Relaxed crystal structures

RaMnO3 (P63/mmc), relaxed in r2SCAN:
{"group": "P6_3/mmc", "cell": {"a": 5.859, "c": 4.831}, "sites": [["Ra", "2d", "1/3", "2/3", 0.75], ["Mn", "2a", 0, 0, 0], ["O", "6h", 0.1447, 0.2894, 0.25]]}

RaGeO3 (P63/mmc), relaxed in HSEsol:
{"group": "P6_3/mmc", "cell": {"a": 5.819, "c": 4.893}, "sites": [["Ra", "2d", "1/3", "2/3", 0.75], ["Ge", "2a", 0, 0, 0], ["O", "6h", 0.1438, 0.2876, 0.25]]}

RaNiO3 (R-3m), relaxed in r2SCAN:
{"group": "R-3m", "cell": {"a": 5.769, "c": 20.913}, "sites": [["Ra", "3a", 0, 0, 0], ["Ra", "6c", 0, 0, 0.2222], ["Ni", "3b", 0, 0, 0.5], ["Ni", "6c", 0, 0, 0.3829], ["O", "9e", 0.5, 0, 0], ["O", "18h", 0.1928, 0.8072, 0.108]]}

RaNiO3 (P63/mmc), relaxed in r2SCAN:
{"group": "P6_3/mmc", "cell": {"a": 5.745, "c": 9.221}, "sites": [["Ra", "2a", 0, 0, 0], ["Ra", "2c", "1/3", "2/3", 0.25], ["Ni", "4f", "1/3", "2/3", 0.6148], ["O", "6g", 0.5, 0, 0], ["O", "6h", 0.8055, 0.611, 0.25]]}
